Relaxed surfaces of Cu2ZnGeTe2S2 (P1)

Miller indices refer to the conventional cell with roughly a = 5.6 Å, b = 5.6 Å, c = 6.9 Å, alpha = 114.1°, beta = 114.1°, gamma = 90.0°. A slab's termination, or an adsorbate's site, needn't be the most stable one. Unless it was free, the lattice is the bulk crystal's, which may come from another functional.

A (010) slab (6 Cu, 3 Ge, 6 S, 6 Te and 3 Zn atoms), relaxed in r2SCAN+rVV10 with the first 10 atoms held:
24
Lattice="5.636 0 0 -2.7181 6.2667 0 0 0 28.5593" pbc="T T F"
Cu 0.018 2.429 11.371
Te -1.392 4.449 12.159
Zn 3.039 0.045 12.857
Te 1.345 1.905 13.525
Ge 2.841 3.896 14.274
S 1.474 5.674 14.787
Cu -0.35 1.315 15.363
S -1.401 3.23 15.973
Cu 0.022 4.969 16.4
Te 1.329 0.722 17.188
Te 4.135 1.911 7.096
Te -1.425 5.693 8.323
Zn -0.101 3.518 8.463
Ge 2.829 1.307 9.182
S 1.579 3.127 9.902
Cu 2.659 5.12 10.257
S 4.22 0.689 10.936
Zn 3.052 2.579 17.874
Te 1.347 4.438 18.59
Ge -0.034 0.159 19.321
S 4.261 1.993 19.849
Cu -0.591 4.105 20.151
Cu 2.659 0.806 20.65
S -1.669 5.771 21.186

A (10-1) slab (6 Cu, 3 Ge, 6 S, 6 Te and 3 Zn atoms), relaxed in r2SCAN+rVV10 with the first 10 atoms held:
24
Lattice="5.634 0 0 2.8105 6.2199 0 0 0 28.9025" pbc="T T F"
Cu 5.394 2.472 11.635
Te 7.081 4.346 12.199
Zn 2.836 0.09 13.128
S 4.272 1.887 13.536
Ge 3.014 3.705 14.172
S 4.23 5.538 14.831
Cu 5.647 1.068 15.149
Te 1.376 3.017 16.067
Cu 5.397 4.937 16.704
Te 4.274 0.59 17.267
Te 1.617 1.947 7.039
S 7.045 5.661 8.424
Zn 5.987 3.633 8.483
Ge 2.985 1.224 9.036
S 4.184 3.076 9.81
Cu 2.778 4.861 10.021
Te 1.379 0.557 11.002
Zn 2.836 2.559 18.173
S 4.288 4.361 18.622
Ge 2.969 6.143 19.261
S 1.329 1.854 19.89
Cu 5.965 3.913 19.992
Cu 2.889 0.721 20.812
Te 7.424 5.38 21.459

A (01-1) slab (12 Cu, 6 Ge, 12 S, 12 Te and 6 Zn atoms), relaxed in r2SCAN+rVV10 with the first 20 atoms held:
48
Lattice="6.8254 0 0 -2.3308 10.3372 0 0 0 29.3647" pbc="T T F"
S 5.521 5.105 11.771
S 0.943 10.274 11.771
Cu 2.279 1.953 12.165
Cu 4.526 7.122 12.165
Te -0.123 1.551 13.026
Te 2.124 6.719 13.026
Cu 5.702 3.834 13.646
Cu 1.124 9.003 13.646
Te 3.364 3.02 14.257
Te -1.214 8.188 14.257
Ge 2.063 5.115 15.072
Ge 4.31 10.284 15.072
S -0.108 4.538 15.548
S 2.139 9.707 15.548
Zn 3.183 1.23 16.169
Zn -1.395 6.398 16.169
S 0.954 0.941 16.806
S 3.201 6.11 16.806
Cu -0.041 2.958 17.2
Cu 2.206 8.127 17.2
Te 1.784 0.118 7.718
Te 4.311 5.575 7.844
Cu 3.842 1.248 8.186
Cu 1.596 2.19 9.09
Te 1.02 7.112 9.056
Te 5.818 2.15 9.223
Cu 3.469 7.421 9.299
Ge 4.408 4.228 9.95
Ge -0.196 9.193 10.004
S 2.282 3.588 10.618
S 4.463 8.781 10.655
Zn 0.893 5.461 11.047
Zn 5.453 0.306 11.077
Te 4.377 2.61 18.044
Te -0.201 7.742 18.042
Cu -1.139 10.034 18.727
Cu 3.421 4.916 18.757
Te 1.053 4.058 19.289
Te 3.307 9.252 19.259
Ge 4.394 1.056 20.117
Ge -0.351 6.12 20.064
S 2.191 0.549 20.609
S 4.405 5.532 20.717
Zn 2.872 7.205 20.722
Zn 0.503 2.135 20.867
Cu 0.204 8.928 21.373
S 0.856 6.947 21.834
S 5.419 1.744 21.932

A (100) slab (6 Cu, 3 Ge, 6 S, 6 Te and 3 Zn atoms), relaxed in r2SCAN+rVV10 with the first 8 atoms held:
24
Lattice="5.634 0 0 2.8071 6.3082 0 0 0 28.3757" pbc="T T F"
Te 4.254 4.359 12.128
Ge 5.821 2.392 12.788
Te 4.183 0.46 13.364
Zn 2.82 4.782 14.259
S 1.403 2.954 14.653
Cu 2.57 1.091 15.285
S 4.256 5.524 15.946
Cu 5.63 3.74 16.248
Te 1.923 0.924 7.245
Te 3.884 3.035 8.138
Ge 5.353 5.285 8.842
Zn 5.659 1.366 9.09
S 7.367 5.671 9.733
Cu 2.621 3.623 10.29
S 1.432 1.835 10.943
Cu 5.694 6.306 11.174
Te 4.216 1.778 17.085
Ge 2.935 6.103 17.757
Te 6.963 4.176 18.443
Zn 2.95 2.247 19.361
S 1.445 0.349 19.555
Cu 4.946 4.56 20.047
Cu 5.585 1.585 20.472
S 4.084 2.898 21.195

A (110) slab (8 Cu, 4 Ge, 8 S, 8 Te and 4 Zn atoms), relaxed in r2SCAN+rVV10 with the first 16 atoms held:
32
Lattice="6.9127 0 0 -0.0749 7.9664 0 0 0 24.962" pbc="T T F"
Te 4.543 3.891 10.434
Te 1.013 5.959 10.355
S 4.426 7.948 10.408
S 1.071 1.952 10.482
Cu 5.794 1.733 11.046
Cu 2.324 0.143 11.09
Ge 2.107 3.818 11.34
Zn 5.514 6.113 11.381
Te 5.622 1.955 13.581
S 2.122 3.945 13.633
S 5.605 5.914 13.707
Te 2.164 7.854 13.659
Cu 6.858 4.105 14.315
Cu 3.415 5.695 14.272
Zn 3.21 2.109 14.607
Ge 6.641 7.781 14.565
Te 3.394 1.998 7.038
Te 6.808 7.93 7.1
S 3.409 5.972 7.307
S 6.819 4.065 7.407
Cu 4.656 4.128 7.839
Cu 1.207 5.8 7.805
Zn 0.978 2.188 8.114
Ge 4.41 7.82 8.071
S 3.334 1.87 16.916
Te 3.381 5.772 16.901
S 6.7 7.845 16.875
Te 6.616 3.687 16.964
Cu 4.568 0.052 17.074
Cu 1.166 1.669 17.077
Zn 0.887 5.871 17.191
Ge 4.239 3.6 18.286

A (11-2) slab (8 Cu, 4 Ge, 8 S, 8 Te and 4 Zn atoms), relaxed in r2SCAN+rVV10 with the first 16 atoms held:
32
Lattice="6.8254 0 0 -0.0726 7.9664 0 0 0 25.0887" pbc="T T F"
Cu 5.556 1.794 10.397
Cu 2.154 4.188 10.438
Zn 5.755 6.179 10.731
Ge 2.297 7.866 10.692
S 4.541 0.046 11.425
Te 1.069 2.039 11.385
Te 4.556 3.955 11.36
S 1.159 5.999 11.407
Cu 4.474 0.227 13.704
Cu 0.978 5.799 13.663
Zn 1.25 2.218 13.998
Ge 4.617 3.905 13.958
Te -0.022 7.96 14.626
S 3.479 2.038 14.674
S -0.037 4.052 14.692
Te 3.316 6.044 14.651
Ge 0.044 3.842 6.864
Cu 3.237 5.671 7.937
Cu 6.646 0.278 7.984
Zn 3.47 2.236 8.023
Te 2.212 7.935 8.044
S 5.681 2.199 8.134
Te 5.66 5.951 8.063
S 2.02 3.922 8.18
Cu 3.273 1.887 17.003
Cu 6.745 4.131 17.051
Ge -0.029 7.899 17.228
Zn 3.41 6.05 17.322
S 2.229 0.041 17.879
S 5.745 6.021 17.919
Te 5.613 2.074 18.141
Te 2.206 3.88 18.202

A (-111) slab (8 Cu, 4 Ge, 8 S, 8 Te and 4 Zn atoms), relaxed in r2SCAN+rVV10 with the first 16 atoms held:
32
Lattice="6.8308 0 0 0.0862 7.9711 0 0 0 25.081" pbc="T T F"
Te 3.445 1.978 10.392
S 0.125 7.898 10.434
Te 6.853 4.004 10.506
S 3.466 5.939 10.499
Cu 5.641 6.167 11.099
Ge 2.3 7.798 11.176
Zn 5.826 1.768 11.424
Cu 2.437 4.12 11.427
S 2.367 3.886 13.696
Te 5.774 5.938 13.654
S 5.709 1.928 13.761
Te 2.351 7.963 13.768
Cu 1.053 2.156 14.361
Ge 4.543 3.786 14.439
Cu 4.679 0.108 14.689
Zn 1.324 5.728 14.686
Te 1.111 6.141 6.974
S 1.023 2.192 7.222
S 4.574 4.15 7.249
Te 4.485 0.328 7.574
Cu 3.173 2.472 7.844
Ge 6.753 4.005 7.895
Cu 0.077 0.289 8.137
Zn 3.471 5.995 8.123
S 4.884 7.662 16.937
Te 1.121 1.664 17.001
S 1.25 5.869 17.009
Te 4.606 3.863 17.074
Cu 3.401 6.083 17.136
Zn 3.603 1.524 17.221
Cu 0.256 3.953 17.198
Ge 6.883 7.523 18.237

A (1-11) slab (8 Cu, 4 Ge, 8 S, 8 Te and 4 Zn atoms), relaxed in r2SCAN+rVV10 with the first 16 atoms held:
32
Lattice="6.9046 0 0 0.0885 7.971 0 0 0 24.9486" pbc="T T F"
Cu 1.269 2.23 10.357
Ge 4.729 7.847 10.436
Cu 4.509 4.173 10.685
Zn 1.078 5.807 10.683
Te 2.209 0.068 11.33
Te 5.801 2.028 11.321
S 5.737 5.99 11.335
S 2.34 3.962 11.364
Cu 5.883 6.24 13.585
Ge 2.35 3.886 13.663
Cu 2.13 0.212 13.912
Zn 5.603 1.846 13.91
Te 3.51 6.038 14.548
S 6.866 0.001 14.591
S 3.358 2.029 14.563
Te 6.824 4.078 14.558
Ge 0.184 3.773 6.693
Cu 3.55 6.131 7.818
Cu 6.775 0.211 7.933
Zn 3.296 1.924 7.98
Te 4.735 3.99 8.024
Te 1.107 5.949 8.029
S 4.572 0.014 8.131
S 1.067 2.047 8.097
Cu 3.506 2.273 16.845
Ge 6.986 7.926 16.928
Cu 6.709 4.149 17.169
Zn 3.313 5.898 17.199
S 4.548 4.042 17.649
S 1.028 6.043 17.723
Te 4.5 0.145 17.91
Te 1.163 2.075 17.913
